Relaxed structures: R-3m CdCN2(01-12) on F-43m BP(110)

3 cells of CdCN2(01-12) on 4 of BP(110), with [20-2-1] along [1-10]; the film is strained by +4.6% and −0.9% in the plane and −0.5% along its normal. The learned potential PET-MAD placed the film on the substrate, for up to three pairs of terminations. DFT then relaxed up to 6 Å on each side of the interface, with the rest of the substrate held and the rest of the film rigid, and the same atoms of each slab alone.

The interface (56 B, 21 C, 21 Cd, 42 N and 56 P atoms), relaxed in r2SCAN+rVV10:
196
Lattice="6.4021 0 0 0 9.0539 0 0 0 53.76" pbc="T T F"
P 0.001 1.087 6.765
P 3.201 1.087 6.765
P 0.001 5.614 6.765
P 3.201 5.614 6.765
B 1.602 2.029 7.236
B 4.803 2.029 7.236
B 1.602 6.556 7.236
B 4.803 6.556 7.236
B 0 0.004 8.484
B 3.201 0.004 8.484
P 1.601 3.427 8.507
P 4.802 3.427 8.507
B 0 4.531 8.484
B 3.201 4.531 8.484
P 1.601 7.954 8.507
P 4.802 7.954 8.507
P 0.001 1.128 10.104
P 3.202 1.128 10.104
B 1.602 2.262 10.117
B 4.803 2.262 10.117
P 0.001 5.655 10.104
P 3.202 5.655 10.104
B 1.602 6.789 10.117
B 4.803 6.789 10.117
B 0 0 11.71
B 3.201 0 11.71
P 1.601 3.395 11.71
P 4.802 3.395 11.71
B 0 4.527 11.71
B 3.201 4.527 11.71
P 1.601 7.922 11.71
P 4.802 7.922 11.71
P 0 1.132 13.311
P 3.201 1.132 13.311
B 1.601 2.264 13.311
B 4.802 2.264 13.311
P 0 5.659 13.311
P 3.201 5.659 13.311
B 1.601 6.79 13.311
B 4.802 6.79 13.311
B 0 0 14.912
B 3.201 0 14.912
P 1.601 3.395 14.912
P 4.802 3.395 14.912
B 0 4.527 14.912
B 3.201 4.527 14.912
P 1.601 7.922 14.912
P 4.802 7.922 14.912
P 0 1.132 16.512
P 3.201 1.132 16.512
B 1.601 2.264 16.512
B 4.802 2.264 16.512
P 0 5.659 16.512
P 3.201 5.659 16.512
B 1.601 6.79 16.512
B 4.802 6.79 16.512
B 0 0 18.113
B 3.201 0 18.113
P 1.601 3.395 18.113
P 4.802 3.395 18.113
B 0 4.527 18.113
B 3.201 4.527 18.113
P 1.601 7.922 18.113
P 4.802 7.922 18.113
P 0 1.132 19.713
P 3.201 1.132 19.713
B 1.601 2.264 19.713
B 4.802 2.264 19.713
P 0 5.659 19.713
P 3.201 5.659 19.713
B 1.601 6.79 19.713
B 4.802 6.79 19.713
B 0 0 21.314
B 3.201 0 21.314
P 1.601 3.395 21.314
P 4.802 3.395 21.314
B 0 4.527 21.314
B 3.201 4.527 21.314
P 1.601 7.922 21.314
P 4.802 7.922 21.314
P 0 1.132 22.913
P 3.199 1.124 22.935
B 1.603 2.259 22.913
B 4.798 2.257 22.916
P 3.201 5.665 22.907
P 6.401 5.658 22.924
B 1.601 6.792 22.91
B 4.801 6.794 22.909
P 1.609 3.399 24.506
P 4.788 3.399 24.507
B 3.199 4.534 24.495
B 6.4 4.507 24.522
P 1.605 7.912 24.521
P 4.797 7.917 24.518
B 0.001 9.038 24.503
B 3.2 9.053 24.563
P 0.007 1.225 26.078
B 1.617 2.299 26.119
B 4.783 2.272 26.116
P 3.208 5.637 26.116
P 6.401 5.633 26.126
B 1.591 6.729 26.08
B 4.811 6.745 26.079
P 3.19 1.141 26.194
B 0 8.846 27.257
P 4.782 3.455 27.648
P 1.623 3.404 27.735
B 3.211 4.526 27.679
P 1.568 7.869 27.681
P 4.819 7.9 27.676
B 6.397 4.538 27.784
B 3.184 8.984 27.762
N 4.695 2.6 29.111
N 6.26 5.282 29.146
N 3.1 0.374 29.266
Cd 3.595 5.588 29.644
C 5.482 1.871 29.718
Cd 2.003 2.212 29.939
Cd 0.034 7.744 29.855
C 0.659 4.931 30.036
C 3.286 8.513 30.084
N 6.189 1.138 30.375
N 1.526 4.631 30.808
N 3.455 7.56 30.802
N 0.134 7.749 32.098
N 2.293 1.81 32.192
N 4.389 4.84 32.24
Cd 6.395 1.147 32.717
C 3.214 1.178 32.719
C 5.271 4.149 32.745
C 1.027 7.153 32.725
Cd 2.156 4.165 32.842
Cd 4.308 7.146 32.807
N 4.125 0.548 33.249
N 6.162 3.452 33.253
N 1.905 6.577 33.339
N 0.239 0.882 35.038
N 2.373 3.9 35.038
N 4.508 6.918 35.038
C 1.191 0.308 35.557
Cd 4.388 0.321 35.559
Cd 0.121 3.339 35.559
C 3.325 3.326 35.557
C 5.459 6.344 35.557
Cd 2.255 6.356 35.559
N 4.276 2.747 36.076
N 0.008 5.765 36.076
N 2.142 8.783 36.076
N 4.616 0.051 37.843
N 0.348 3.069 37.843
N 2.482 6.087 37.843
C 1.3 2.495 38.363
Cd 4.497 2.507 38.365
Cd 0.229 5.525 38.365
C 3.434 5.513 38.363
Cd 2.363 8.543 38.365
C 5.568 8.531 38.363
N 2.251 1.916 38.882
N 4.385 4.934 38.882
N 0.117 7.952 38.882
N 4.725 2.237 40.649
N 0.457 5.255 40.649
N 2.591 8.273 40.649
Cd 2.472 1.675 41.17
C 5.677 1.663 41.169
C 1.409 4.681 41.169
Cd 4.606 4.694 41.17
Cd 0.338 7.712 41.17
C 3.543 7.699 41.169
N 0.226 1.084 41.688
N 2.36 4.102 41.688
N 4.494 7.12 41.688
N 2.743 1.508 43.486
N 4.877 4.526 43.486
N 0.609 7.544 43.486
C 3.695 0.848 43.896
C 5.829 3.866 43.896
C 1.561 6.884 43.896
Cd 0.491 0.848 43.985
Cd 2.625 3.865 43.985
Cd 4.759 6.883 43.985
N 4.639 0.188 44.313
N 0.371 3.206 44.313
N 2.505 6.224 44.313
N 0.644 0.741 46.382
N 2.778 3.759 46.382
N 4.912 6.776 46.382
Cd 4.758 0.104 46.634
Cd 0.49 3.122 46.634
Cd 2.624 6.14 46.634
C 1.625 0.053 46.714
C 3.76 3.071 46.714
C 5.894 6.089 46.714
N 4.722 2.394 47.026
N 0.454 5.412 47.026
N 2.588 8.43 47.026

The strained slab of R-3m CdCN2(01-12) alone (21 C, 21 Cd and 42 N atoms), relaxed in r2SCAN+rVV10:
84
Lattice="6.4021 0 0 0 9.0539 0 0 0 30.72" pbc="T T F"
N 4.203 2.646 6.685
N 6.337 5.664 6.685
N 2.069 8.682 6.685
C 5.162 1.969 7.013
C 0.894 4.987 7.012
C 3.028 8.005 7.012
Cd 2.032 1.919 7.089
Cd 4.166 4.937 7.089
Cd 6.3 7.955 7.09
N 6.139 1.279 7.356
N 1.871 4.297 7.356
N 4.005 7.315 7.356
N 2.16 1.824 9.388
N 4.295 4.842 9.388
N 0.026 7.86 9.388
Cd 6.306 1.163 9.743
Cd 2.038 4.18 9.743
Cd 4.172 7.198 9.743
C 3.101 1.162 9.813
C 5.236 4.18 9.813
C 0.967 7.198 9.813
N 4.047 0.498 10.233
N 6.181 3.516 10.233
N 1.913 6.534 10.233
N 0.163 0.918 12.031
N 2.297 3.936 12.031
N 4.431 6.954 12.031
C 1.115 0.344 12.55
Cd 4.312 0.357 12.552
Cd 0.044 3.375 12.552
C 3.249 3.362 12.55
Cd 2.178 6.393 12.552
C 5.383 6.38 12.55
N 4.2 2.783 13.069
N 6.334 5.801 13.069
N 2.066 8.819 13.069
N 4.54 0.087 14.837
N 0.272 3.105 14.837
N 2.406 6.123 14.837
C 1.224 2.531 15.356
Cd 4.421 2.543 15.358
C 3.358 5.549 15.356
Cd 0.153 5.561 15.358
Cd 2.287 8.579 15.358
C 5.492 8.567 15.356
N 2.175 1.952 15.875
N 4.309 4.97 15.875
N 0.041 7.988 15.875
N 4.649 2.273 17.642
N 0.381 5.291 17.642
N 2.515 8.309 17.642
Cd 2.396 1.712 18.164
C 5.601 1.699 18.162
C 1.333 4.717 18.162
Cd 4.53 4.73 18.164
Cd 0.262 7.747 18.164
C 3.467 7.735 18.162
N 0.15 1.12 18.681
N 2.284 4.138 18.681
N 4.418 7.156 18.681
N 2.667 1.544 20.479
N 4.801 4.562 20.479
N 0.533 7.58 20.479
C 3.619 0.884 20.889
C 5.753 3.902 20.889
C 1.485 6.92 20.889
Cd 0.415 0.884 20.979
Cd 2.549 3.901 20.979
Cd 4.683 6.92 20.979
N 4.563 0.224 21.306
N 0.295 3.242 21.306
N 2.429 6.26 21.306
N 0.568 0.776 23.375
N 2.702 3.795 23.375
N 4.836 6.812 23.375
Cd 4.682 0.14 23.628
Cd 0.414 3.158 23.628
Cd 2.548 6.176 23.628
C 1.549 0.089 23.707
C 3.683 3.107 23.707
C 5.817 6.125 23.707
N 4.646 2.43 24.019
N 0.378 5.448 24.019
N 2.512 8.466 24.019
